Relaxed structures: P6/mmm LaZn5(10-10) on Pnma CaTiO3(010)

4 cells of LaZn5(10-10) on 3 of CaTiO3(010), with [1-210] along [001]; the film is strained by −0.9% and −2.4% in the plane and +1.7% along its normal. The learned potential PET-MAD placed the film on the substrate, for up to three pairs of terminations. DFT then relaxed up to 6 Å on each side of the interface, with the rest of the substrate held and the rest of the film rigid, and the same atoms of each slab alone.

The interface (30 Ca, 12 La, 90 O, 30 Ti and 60 Zn atoms), relaxed in r2SCAN+rVV10:
222
Lattice="5.3625 0 0 0 16.3323 0 0 0 46.08" pbc="T T F"
O 3.027 2.587 6.906
O 5.021 5.307 6.906
O 3.027 8.031 6.906
O 5.021 10.751 6.906
O 3.027 13.475 6.906
O 5.021 16.195 6.906
Ca 2.774 0.259 7.116
Ca 5.277 2.984 7.116
Ca 2.774 5.703 7.116
Ca 5.277 8.428 7.116
Ca 2.774 11.148 7.116
Ca 5.277 13.872 7.116
O 1.096 1.595 8.523
O 1.587 4.319 8.522
O 1.096 7.04 8.523
O 1.587 9.763 8.522
O 1.096 12.484 8.523
O 1.587 15.207 8.522
Ti 0.003 0.055 8.758
Ti 2.682 2.776 8.757
Ti 0.003 5.499 8.758
Ti 2.682 8.22 8.757
Ti 0.003 10.943 8.758
Ti 2.682 13.664 8.757
O 3.775 1.091 9.071
O 4.27 3.815 9.07
O 3.775 6.536 9.071
O 4.27 9.259 9.07
O 3.775 11.98 9.071
O 4.27 14.703 9.07
O 0.396 0.099 10.717
Ca 5.337 2.506 10.743
O 2.286 2.821 10.718
Ca 2.708 5.226 10.743
O 0.396 5.543 10.717
Ca 5.337 7.95 10.743
O 2.286 8.265 10.718
Ca 2.708 10.67 10.743
O 0.396 10.987 10.717
Ca 5.337 13.394 10.743
O 2.286 13.71 10.718
Ca 2.708 16.115 10.743
O 3.803 1.143 12.3
O 4.24 3.865 12.3
O 3.803 6.587 12.3
O 4.24 9.309 12.3
O 3.803 12.031 12.3
O 4.24 14.753 12.3
Ti 0 0 12.604
Ti 2.681 2.722 12.604
Ti 0 5.444 12.604
Ti 2.681 8.166 12.604
Ti 0 10.888 12.604
Ti 2.681 13.61 12.604
O 1.122 1.579 12.909
O 1.559 4.302 12.909
O 1.122 7.024 12.909
O 1.559 9.746 12.909
O 1.122 12.468 12.909
O 1.559 15.19 12.909
Ca 2.637 0.225 14.509
O 3.089 2.623 14.509
Ca 0.044 2.947 14.509
O 4.954 5.345 14.509
Ca 2.637 5.669 14.509
O 3.089 8.067 14.509
Ca 0.044 8.391 14.509
O 4.954 10.789 14.509
Ca 2.637 11.113 14.509
O 3.089 13.511 14.509
Ca 0.044 13.835 14.509
O 4.954 16.233 14.509
O 1.122 1.579 16.11
O 1.559 4.302 16.11
O 1.122 7.024 16.11
O 1.559 9.746 16.11
O 1.122 12.468 16.11
O 1.559 15.19 16.11
Ti 0 0 16.415
Ti 2.681 2.722 16.415
Ti 0 5.444 16.415
Ti 2.681 8.166 16.415
Ti 0 10.888 16.415
Ti 2.681 13.61 16.415
O 3.803 1.143 16.718
O 4.24 3.865 16.718
O 3.803 6.587 16.718
O 4.24 9.309 16.718
O 3.803 12.031 16.718
O 4.24 14.753 16.718
O 0.408 0.099 18.32
Ca 5.319 2.497 18.32
O 2.273 2.821 18.32
Ca 2.725 5.219 18.32
O 0.408 5.543 18.32
Ca 5.319 7.941 18.32
O 2.273 8.265 18.32
Ca 2.725 10.663 18.32
O 0.408 10.987 18.32
Ca 5.319 13.386 18.32
O 2.273 13.709 18.32
Ca 2.725 16.108 18.32
O 3.809 1.136 19.927
O 4.233 3.858 19.904
O 3.809 6.604 19.949
O 4.234 9.303 19.927
O 3.81 12.025 19.904
O 4.234 14.771 19.951
Ti 0.004 0.009 20.181
Ti 2.672 2.726 20.183
Ti 5.344 5.426 20.201
Ti 2.677 8.175 20.182
Ti 0.009 10.891 20.182
Ti 2.698 13.591 20.201
O 1.139 1.557 20.517
O 1.541 9.724 20.516
O 1.54 4.274 20.557
O 1.146 6.992 20.55
O 1.14 12.44 20.557
O 1.533 15.159 20.551
Ca 2.654 0.203 21.992
Ca 0.02 2.92 22.047
Ca 0.025 8.369 21.991
Ca 2.659 11.086 22.046
O 3.161 2.566 22.14
O 4.824 5.307 22.143
Ca 2.568 5.726 22.063
O 4.88 10.731 22.14
O 3.218 13.473 22.143
Ca 0.112 13.892 22.064
O 3.113 8.139 22.231
O 4.929 16.306 22.235
O 1.303 1.486 23.572
O 1.425 4.283 23.578
O 1.381 9.655 23.567
O 1.252 12.448 23.58
O 1.063 6.934 23.675
O 1.617 15.1 23.678
Ti 2.507 2.909 23.854
Ti 0.171 11.072 23.855
Ti 5.195 5.433 24.001
Ti 2.421 8.114 23.991
Ti 2.846 13.598 24
Ti 0.257 16.28 23.993
O 4.176 3.732 24.366
O 3.767 6.627 24.412
O 3.864 11.896 24.366
O 4.276 14.789 24.413
O 5.149 0.782 25.644
O 2.869 8.941 25.651
La 4.305 2.918 26.607
La 3.718 11.08 26.602
La 3.957 7.135 26.745
Zn 1.055 9.245 26.736
La 4.063 15.308 26.742
Zn 1.594 1.072 26.754
Zn 1.146 5.142 26.837
Zn 1.52 13.308 26.836
Zn 1.483 3.061 28.356
Zn 1.287 7.16 28.392
Zn 1.177 11.227 28.356
Zn 1.37 15.324 28.392
Zn 2.696 5.109 29.085
Zn 5.326 13.274 29.082
Zn 0.056 1.028 29.248
Zn 2.721 0.994 29.209
Zn 0.005 5.054 29.247
Zn 5.301 9.16 29.201
Zn 2.655 13.221 29.247
Zn 2.603 9.194 29.25
Zn 3.987 3.046 29.892
Zn 3.992 7.123 29.939
Zn 4.037 11.212 29.888
Zn 4.032 15.287 29.939
Zn 4.027 5.067 31.544
Zn 3.997 13.232 31.544
Zn 4.057 0.999 31.566
La 1.317 3.034 31.569
La 1.321 7.114 31.565
Zn 3.968 9.166 31.566
La 1.344 11.201 31.568
La 1.341 15.28 31.565
Zn 4.012 3.032 33.177
Zn 4.012 7.115 33.177
Zn 4.012 11.198 33.177
Zn 4.012 15.281 33.177
Zn 2.673 0.987 33.956
Zn 5.353 0.989 33.958
Zn 2.673 5.07 33.956
Zn 5.353 5.072 33.958
Zn 2.673 9.153 33.956
Zn 5.353 9.155 33.958
Zn 2.673 13.237 33.956
Zn 5.353 13.239 33.958
Zn 1.329 3.031 34.698
Zn 1.329 7.114 34.698
Zn 1.329 11.197 34.698
Zn 1.329 15.28 34.698
Zn 1.326 0.987 36.31
La 4.012 3.027 36.258
Zn 1.326 5.07 36.31
La 4.012 7.11 36.258
Zn 1.326 9.153 36.31
La 4.012 11.193 36.258
Zn 1.326 13.236 36.31
La 4.012 15.276 36.258
Zn 1.327 3.023 38.167
Zn 1.327 7.106 38.167
Zn 1.327 11.189 38.167
Zn 1.327 15.272 38.167
Zn 2.726 0.981 38.52
Zn 5.287 0.981 38.519
Zn 2.726 5.064 38.52
Zn 5.287 5.064 38.519
Zn 2.726 9.148 38.52
Zn 5.287 9.147 38.519
Zn 2.726 13.231 38.52
Zn 5.287 13.23 38.519
Zn 4.005 3.022 39.297
Zn 4.005 7.105 39.297
Zn 4.005 11.188 39.297
Zn 4.005 15.271 39.297

The strained slab of P6/mmm LaZn5(10-10) alone (12 La and 60 Zn atoms), relaxed in r2SCAN+rVV10:
72
Lattice="5.3625 0 0 0 16.3323 0 0 0 25.6" pbc="T T F"
Zn 1.335 0.997 6.605
La 4.016 3.037 6.583
Zn 1.335 5.08 6.605
La 4.015 7.121 6.583
Zn 1.334 9.163 6.605
La 4.015 11.204 6.582
Zn 1.335 13.246 6.605
La 4.015 15.287 6.582
Zn 1.335 3.039 8.101
Zn 1.333 7.122 8.101
Zn 1.334 11.205 8.101
Zn 1.335 15.288 8.1
Zn 2.693 0.997 8.909
Zn 5.339 0.997 8.911
Zn 2.693 5.08 8.909
Zn 5.338 5.08 8.91
Zn 2.693 9.163 8.91
Zn 5.338 9.163 8.91
Zn 2.693 13.246 8.909
Zn 5.339 13.246 8.911
Zn 4.015 3.038 9.709
Zn 4.016 7.122 9.709
Zn 4.016 11.205 9.709
Zn 4.015 15.288 9.709
Zn 4.017 0.997 11.278
La 1.335 3.038 11.264
Zn 4.016 5.08 11.278
La 1.335 7.121 11.264
Zn 4.016 9.164 11.277
La 1.335 11.204 11.263
Zn 4.017 13.247 11.277
La 1.334 15.287 11.263
Zn 4.016 3.04 12.885
Zn 4.016 7.123 12.885
Zn 4.016 11.207 12.885
Zn 4.016 15.29 12.885
Zn 2.677 0.996 13.664
Zn 5.358 0.998 13.666
Zn 2.677 5.079 13.664
Zn 5.358 5.081 13.666
Zn 2.677 9.162 13.664
Zn 5.358 9.164 13.666
Zn 2.677 13.245 13.664
Zn 5.358 13.247 13.666
Zn 1.334 3.039 14.406
Zn 1.334 7.122 14.406
Zn 1.334 11.205 14.406
Zn 1.334 15.288 14.406
Zn 1.331 0.995 16.018
La 4.017 3.035 15.966
Zn 1.331 5.078 16.018
La 4.017 7.118 15.966
Zn 1.331 9.161 16.018
La 4.017 11.201 15.966
Zn 1.331 13.244 16.018
La 4.017 15.284 15.966
Zn 1.331 3.031 17.875
Zn 1.331 7.114 17.875
Zn 1.331 11.197 17.875
Zn 1.331 15.281 17.875
Zn 2.73 0.99 18.228
Zn 5.292 0.989 18.227
Zn 2.73 5.073 18.228
Zn 5.292 5.072 18.227
Zn 2.73 9.156 18.228
Zn 5.292 9.155 18.227
Zn 2.73 13.239 18.228
Zn 5.292 13.239 18.227
Zn 4.01 3.03 19.005
Zn 4.01 7.113 19.005
Zn 4.01 11.196 19.005
Zn 4.01 15.279 19.005

The interface (30 Ca, 12 La, 90 O, 30 Ti and 60 Zn atoms), relaxed in r2SCAN+rVV10:
222
Lattice="5.3625 0 0 0 16.3323 0 0 0 44.8" pbc="T T F"
O 3.027 2.587 6.585
O 5.021 5.307 6.585
O 3.027 8.031 6.585
O 5.021 10.751 6.585
O 3.027 13.475 6.585
O 5.021 16.195 6.585
Ca 2.774 0.259 6.795
Ca 5.277 2.984 6.795
Ca 2.774 5.703 6.795
Ca 5.277 8.428 6.795
Ca 2.774 11.148 6.795
Ca 5.277 13.872 6.795
O 1.096 1.595 8.201
O 1.587 4.319 8.201
O 1.096 7.04 8.201
O 1.587 9.763 8.201
O 1.096 12.484 8.201
O 1.587 15.207 8.201
Ti 0.003 0.055 8.437
Ti 2.682 2.776 8.436
Ti 0.003 5.499 8.437
Ti 2.682 8.22 8.436
Ti 0.003 10.943 8.437
Ti 2.682 13.664 8.436
O 3.775 1.091 8.75
O 4.27 3.815 8.748
O 3.775 6.536 8.75
O 4.27 9.259 8.748
O 3.775 11.98 8.75
O 4.27 14.703 8.748
O 0.396 0.099 10.396
Ca 5.337 2.506 10.422
O 2.286 2.821 10.397
Ca 2.708 5.226 10.422
O 0.396 5.543 10.396
Ca 5.337 7.95 10.422
O 2.286 8.265 10.397
Ca 2.708 10.67 10.422
O 0.396 10.987 10.396
Ca 5.337 13.394 10.422
O 2.286 13.71 10.397
Ca 2.708 16.115 10.422
O 3.803 1.143 11.979
O 4.24 3.865 11.979
O 3.803 6.587 11.979
O 4.24 9.309 11.979
O 3.803 12.031 11.979
O 4.24 14.753 11.979
Ti 0 0 12.283
Ti 2.681 2.722 12.283
Ti 0 5.444 12.283
Ti 2.681 8.166 12.283
Ti 0 10.888 12.283
Ti 2.681 13.61 12.283
O 1.122 1.579 12.587
O 1.559 4.302 12.587
O 1.122 7.024 12.587
O 1.559 9.746 12.587
O 1.122 12.468 12.587
O 1.559 15.19 12.587
Ca 2.637 0.225 14.188
O 3.089 2.623 14.188
Ca 0.044 2.947 14.188
O 4.954 5.345 14.188
Ca 2.637 5.669 14.188
O 3.089 8.067 14.188
Ca 0.044 8.391 14.188
O 4.954 10.789 14.188
Ca 2.637 11.113 14.188
O 3.089 13.511 14.188
Ca 0.044 13.835 14.188
O 4.954 16.233 14.188
O 1.122 1.579 15.789
O 1.559 4.302 15.789
O 1.122 7.024 15.789
O 1.559 9.746 15.789
O 1.122 12.468 15.789
O 1.559 15.19 15.789
Ti 0 0 16.093
Ti 2.681 2.722 16.093
Ti 0 5.444 16.093
Ti 2.681 8.166 16.093
Ti 0 10.888 16.093
Ti 2.681 13.61 16.093
O 3.803 1.143 16.397
O 4.24 3.865 16.397
O 3.803 6.587 16.397
O 4.24 9.309 16.397
O 3.803 12.031 16.397
O 4.24 14.753 16.397
O 0.408 0.099 17.998
Ca 5.319 2.497 17.998
O 2.273 2.821 17.998
Ca 2.725 5.219 17.998
O 0.408 5.543 17.998
Ca 5.319 7.941 17.998
O 2.273 8.265 17.998
Ca 2.725 10.663 17.998
O 0.408 10.987 17.998
Ca 5.319 13.386 17.998
O 2.273 13.709 17.998
Ca 2.725 16.108 17.998
O 3.835 1.147 19.574
O 4.235 3.863 19.582
O 3.789 6.588 19.592
O 4.208 9.313 19.574
O 3.809 12.029 19.582
O 4.255 14.755 19.593
Ti 2.691 2.71 19.872
Ti 5.355 5.435 19.858
Ti 2.695 8.164 19.87
Ti 5.353 10.877 19.872
Ti 2.689 13.601 19.858
Ti 5.348 16.33 19.87
O 1.157 1.54 20.22
O 1.529 4.275 20.226
O 1.524 9.706 20.22
O 1.152 12.441 20.226
O 1.109 6.999 20.257
O 1.572 15.165 20.257
Ca 0.089 2.888 21.73
Ca 2.592 11.054 21.73
O 3.171 2.555 21.79
O 4.799 5.316 21.813
Ca 2.528 5.753 21.761
O 4.873 10.721 21.79
O 3.246 13.482 21.813
Ca 0.153 13.919 21.761
Ca 2.567 0.233 21.883
O 3.14 8.081 21.866
Ca 0.114 8.399 21.884
O 4.904 16.247 21.867
O 1.464 4.224 23.207
O 1.218 12.39 23.207
O 1.162 1.521 23.426
O 1.148 6.876 23.424
O 1.519 9.687 23.425
O 1.535 15.042 23.424
Ti 2.738 2.95 23.573
Ti 5.218 5.381 23.601
Ti 5.306 11.116 23.573
Ti 2.826 13.547 23.602
Ti 5.214 0.117 23.728
Ti 2.83 8.282 23.728
O 3.818 1.201 24.154
O 3.802 6.557 24.217
O 4.224 9.368 24.154
O 4.243 14.724 24.218
O 4.218 3.857 24.256
O 3.826 12.023 24.256
Zn 1.492 6.415 25.344
Zn 1.185 14.578 25.343
Zn 1.337 1.899 25.417
Zn 1.341 10.061 25.416
La 3.989 2.247 26.535
La 4.051 10.415 26.534
Zn 1.351 4.236 26.626
Zn 1.329 12.401 26.625
La 4.134 6.306 26.672
La 3.905 14.473 26.672
Zn 1.091 0.089 26.899
Zn 1.588 8.255 26.901
Zn 1.302 2.185 28.348
Zn 1.377 10.351 28.348
Zn 1.427 6.26 28.416
Zn 1.251 14.427 28.416
Zn 2.653 0.146 29.048
Zn 2.726 4.209 28.956
Zn 5.355 4.232 28.977
Zn 0.025 8.312 29.049
Zn 2.685 12.398 28.977
Zn 5.314 12.375 28.956
Zn 5.279 0.155 29.127
Zn 2.762 8.321 29.128
Zn 4.009 2.209 29.84
Zn 4.031 10.375 29.84
Zn 4.032 6.245 29.878
Zn 4.009 14.411 29.878
Zn 4.022 0.141 31.483
La 1.339 2.179 31.483
Zn 4.022 4.224 31.483
La 1.339 6.262 31.483
Zn 4.022 8.307 31.483
La 1.339 10.345 31.483
Zn 4.022 12.39 31.483
La 1.339 14.428 31.483
Zn 4.021 2.184 33.085
Zn 4.021 6.267 33.085
Zn 4.021 10.35 33.085
Zn 4.021 14.434 33.085
Zn 2.688 0.141 33.83
Zn 5.351 0.14 33.827
Zn 2.688 4.224 33.83
Zn 5.351 4.223 33.827
Zn 2.688 8.307 33.83
Zn 5.351 8.307 33.827
Zn 2.688 12.391 33.83
Zn 5.351 12.39 33.827
Zn 1.334 2.183 34.593
Zn 1.334 6.266 34.593
Zn 1.334 10.349 34.593
Zn 1.334 14.432 34.593
Zn 1.331 0.141 36.109
Zn 1.331 4.224 36.109
Zn 1.331 8.307 36.109
Zn 1.331 12.39 36.109
La 4.017 2.181 36.249
La 4.017 6.264 36.249
La 4.017 10.348 36.249
La 4.017 14.431 36.249
Zn 1.333 2.179 37.941
Zn 1.333 6.263 37.941
Zn 1.333 10.346 37.941
Zn 1.333 14.429 37.941
Zn 2.748 0.137 38.324
Zn 5.275 0.137 38.329
Zn 2.748 4.22 38.324
Zn 5.275 4.22 38.329
Zn 2.748 8.303 38.324
Zn 5.275 8.303 38.329
Zn 2.748 12.386 38.324
Zn 5.275 12.386 38.329

The strained slab of P6/mmm LaZn5(10-10) alone (12 La and 60 Zn atoms), relaxed in r2SCAN+rVV10:
72
Lattice="5.3625 0 0 0 16.3323 0 0 0 26.88" pbc="T T F"
Zn 1.343 2.13 6.812
Zn 1.34 6.213 6.81
Zn 1.341 10.293 6.811
Zn 1.342 14.377 6.812
La 4.023 2.128 8.349
La 4.022 6.211 8.349
La 4.022 10.295 8.35
La 4.023 14.378 8.349
Zn 1.342 0.087 8.356
Zn 1.34 4.171 8.357
Zn 1.344 8.253 8.358
Zn 1.341 12.335 8.357
Zn 1.342 2.128 9.965
Zn 1.341 6.212 9.966
Zn 1.341 10.295 9.966
Zn 1.342 14.378 9.965
Zn 2.702 0.087 10.682
Zn 5.345 0.087 10.683
Zn 2.703 4.17 10.681
Zn 5.345 4.17 10.684
Zn 2.702 8.253 10.684
Zn 5.345 8.253 10.683
Zn 2.702 12.336 10.682
Zn 5.345 12.336 10.684
Zn 4.024 2.129 11.487
Zn 4.024 6.212 11.487
Zn 4.024 10.295 11.487
Zn 4.024 14.378 11.487
Zn 4.026 0.089 13.106
La 1.343 2.126 13.106
Zn 4.026 4.172 13.106
La 1.343 6.209 13.106
Zn 4.026 8.255 13.106
La 1.343 10.293 13.106
Zn 4.026 12.338 13.106
La 1.343 14.376 13.106
Zn 4.025 2.132 14.708
Zn 4.025 6.215 14.708
Zn 4.025 10.298 14.708
Zn 4.025 14.381 14.708
Zn 5.356 0.088 15.449
Zn 5.356 4.171 15.449
Zn 5.356 8.254 15.449
Zn 5.356 12.337 15.449
Zn 2.692 0.089 15.452
Zn 2.692 4.172 15.452
Zn 2.692 8.255 15.452
Zn 2.692 12.338 15.452
Zn 1.338 2.131 16.215
Zn 1.338 6.214 16.215
Zn 1.338 10.297 16.215
Zn 1.338 14.38 16.215
Zn 1.335 0.088 17.732
Zn 1.335 4.171 17.732
Zn 1.335 8.255 17.732
Zn 1.335 12.338 17.732
La 4.021 2.129 17.872
La 4.021 6.212 17.872
La 4.021 10.295 17.872
La 4.021 14.378 17.872
Zn 1.337 2.127 19.563
Zn 1.337 6.21 19.563
Zn 1.337 10.293 19.563
Zn 1.337 14.376 19.563
Zn 2.752 0.085 19.946
Zn 2.752 4.168 19.946
Zn 2.752 8.251 19.946
Zn 2.752 12.334 19.946
Zn 5.279 0.085 19.952
Zn 5.279 4.168 19.952
Zn 5.279 8.251 19.952
Zn 5.279 12.334 19.952

The interface (30 Ca, 12 La, 90 O, 30 Ti and 60 Zn atoms), relaxed in r2SCAN+rVV10:
222
Lattice="5.3625 0 0 0 16.3323 0 0 0 46.08" pbc="T T F"
O 3.849 1.161 6.935
O 4.197 3.883 6.932
O 3.849 6.605 6.935
O 4.197 9.327 6.932
O 3.849 12.049 6.935
O 4.197 14.771 6.932
Ti 5.262 0.09 7.29
Ti 2.783 2.813 7.29
Ti 5.262 5.534 7.29
Ti 2.783 8.257 7.29
Ti 5.262 10.978 7.29
Ti 2.783 13.701 7.29
O 1.206 1.425 7.456
O 1.479 4.148 7.458
O 1.206 6.869 7.456
O 1.479 9.592 7.458
O 1.206 12.313 7.456
O 1.479 15.036 7.458
Ca 2.592 0.178 8.959
Ca 0.092 2.899 8.96
Ca 2.592 5.622 8.959
Ca 0.092 8.343 8.96
Ca 2.592 11.066 8.959
Ca 0.092 13.787 8.96
O 3.115 2.633 9.096
O 4.931 5.353 9.096
O 3.115 8.077 9.096
O 4.931 10.797 9.096
O 3.115 13.521 9.096
O 4.931 16.241 9.096
O 1.131 1.59 10.672
O 1.552 4.312 10.673
O 1.131 7.034 10.672
O 1.552 9.756 10.673
O 1.131 12.478 10.672
O 1.552 15.2 10.673
Ti 2.668 2.654 11.011
Ti 0.013 5.375 11.013
Ti 2.668 8.098 11.011
Ti 0.013 10.819 11.013
Ti 2.668 13.542 11.011
Ti 0.013 16.263 11.013
O 3.813 1.172 11.315
O 4.233 3.894 11.315
O 3.813 6.616 11.315
O 4.233 9.338 11.315
O 3.813 12.06 11.315
O 4.233 14.782 11.315
O 0.408 0.099 12.882
Ca 5.319 2.497 12.882
O 2.273 2.821 12.882
Ca 2.725 5.219 12.882
O 0.408 5.543 12.882
Ca 5.319 7.941 12.882
O 2.273 8.265 12.882
Ca 2.725 10.663 12.882
O 0.408 10.987 12.882
Ca 5.319 13.386 12.882
O 2.273 13.709 12.882
Ca 2.725 16.108 12.882
O 3.803 1.143 14.483
O 4.24 3.865 14.483
O 3.803 6.587 14.483
O 4.24 9.309 14.483
O 3.803 12.031 14.483
O 4.24 14.753 14.483
Ti 0 0 14.787
Ti 2.681 2.722 14.787
Ti 0 5.444 14.787
Ti 2.681 8.166 14.787
Ti 0 10.888 14.787
Ti 2.681 13.61 14.787
O 1.122 1.579 15.091
O 1.559 4.302 15.091
O 1.122 7.024 15.091
O 1.559 9.746 15.091
O 1.122 12.468 15.091
O 1.559 15.19 15.091
Ca 2.637 0.225 16.692
O 3.089 2.623 16.692
Ca 0.044 2.947 16.692
O 4.954 5.345 16.692
Ca 2.637 5.669 16.692
O 3.089 8.067 16.692
Ca 0.044 8.391 16.692
O 4.954 10.789 16.692
Ca 2.637 11.113 16.692
O 3.089 13.511 16.692
Ca 0.044 13.835 16.692
O 4.954 16.233 16.692
O 1.122 1.579 18.293
O 1.559 4.302 18.293
O 1.122 7.024 18.293
O 1.559 9.746 18.293
O 1.122 12.468 18.293
O 1.559 15.19 18.293
Ti 0 0 18.597
Ti 2.681 2.722 18.597
Ti 0 5.444 18.597
Ti 2.681 8.166 18.597
Ti 0 10.888 18.597
Ti 2.681 13.61 18.597
O 3.803 1.143 18.901
O 4.24 3.865 18.901
O 3.803 6.587 18.901
O 4.24 9.309 18.901
O 3.803 12.031 18.901
O 4.24 14.753 18.901
Ca 5.348 2.501 20.446
Ca 2.71 5.22 20.43
Ca 2.694 10.668 20.445
Ca 5.333 13.385 20.431
O 0.385 0.115 20.528
O 2.284 2.788 20.504
O 0.419 5.563 20.482
Ca 5.338 7.941 20.454
O 2.295 8.282 20.528
O 0.395 10.954 20.505
O 2.261 13.729 20.482
Ca 2.704 16.106 20.454
O 4.253 3.838 22.054
O 3.794 6.557 22.053
O 3.788 12.004 22.054
O 4.247 14.723 22.053
O 3.762 1.112 22.155
O 4.278 9.278 22.155
Ti 5.31 0.015 22.443
Ti 2.749 2.773 22.386
Ti 5.349 5.503 22.439
Ti 2.731 8.181 22.44
Ti 5.292 10.939 22.389
Ti 2.695 13.669 22.44
O 1.545 4.259 22.636
O 1.133 12.425 22.637
O 1.152 7.009 22.737
O 1.527 15.175 22.739
O 1.115 1.542 22.76
O 1.561 9.706 22.76
Ca 2.698 5.613 24.012
Ca 5.346 13.781 24.014
Ca 2.559 0.353 24.121
Ca 0.154 3.029 24.106
Ca 0.119 8.515 24.122
Ca 2.525 11.193 24.102
O 4.935 5.279 24.254
O 3.108 13.443 24.257
O 3.158 2.758 24.356
O 3.237 7.916 24.365
O 4.88 10.922 24.355
O 4.801 16.082 24.363
La 3.629 3.297 26.678
La 3.73 7.462 26.709
La 4.394 11.47 26.678
La 4.29 15.617 26.709
Zn 1.289 5.396 26.848
Zn 1.298 1.297 26.934
Zn 1.361 9.468 26.936
Zn 1.372 13.562 26.852
Zn 1.062 3.354 28.328
Zn 1.135 7.422 28.344
Zn 1.595 11.521 28.332
Zn 1.52 15.588 28.347
Zn 5.242 5.396 29.093
Zn 2.776 13.562 29.097
Zn 5.332 1.245 29.185
Zn 2.659 1.359 29.187
Zn 2.601 5.379 29.19
Zn 2.685 9.412 29.189
Zn 5.359 9.526 29.187
Zn 0.055 13.544 29.192
Zn 4.032 3.346 29.911
Zn 4.031 7.424 29.931
Zn 3.986 11.513 29.913
Zn 3.987 15.591 29.932
Zn 4.004 1.306 31.507
La 1.339 3.347 31.506
Zn 3.983 5.381 31.507
La 1.339 7.422 31.513
Zn 4.013 9.472 31.508
La 1.315 11.512 31.508
Zn 4.035 13.548 31.508
La 1.317 15.589 31.514
Zn 4.008 3.345 33.129
Zn 4.008 7.428 33.129
Zn 4.008 11.511 33.129
Zn 4.008 15.594 33.129
Zn 2.669 1.3 33.908
Zn 5.35 1.302 33.91
Zn 2.669 5.383 33.908
Zn 5.35 5.385 33.91
Zn 2.669 9.466 33.908
Zn 5.35 9.468 33.91
Zn 2.669 13.549 33.908
Zn 5.35 13.551 33.91
Zn 1.326 3.343 34.65
Zn 1.326 7.426 34.65
Zn 1.326 11.509 34.65
Zn 1.326 15.592 34.65
La 4.009 3.339 36.21
La 4.009 7.422 36.21
La 4.009 11.505 36.21
La 4.009 15.588 36.21
Zn 1.323 1.299 36.262
Zn 1.323 5.382 36.262
Zn 1.323 9.465 36.262
Zn 1.323 13.548 36.262
Zn 1.323 3.336 38.118
Zn 1.323 7.419 38.118
Zn 1.323 11.502 38.118
Zn 1.323 15.585 38.118
Zn 2.723 1.294 38.472
Zn 5.284 1.293 38.471
Zn 2.723 5.377 38.472
Zn 5.284 5.376 38.471
Zn 2.723 9.46 38.472
Zn 5.284 9.46 38.471
Zn 2.723 13.543 38.472
Zn 5.284 13.543 38.471
Zn 4.002 3.334 39.249
Zn 4.002 7.417 39.249
Zn 4.002 11.5 39.249
Zn 4.002 15.584 39.249
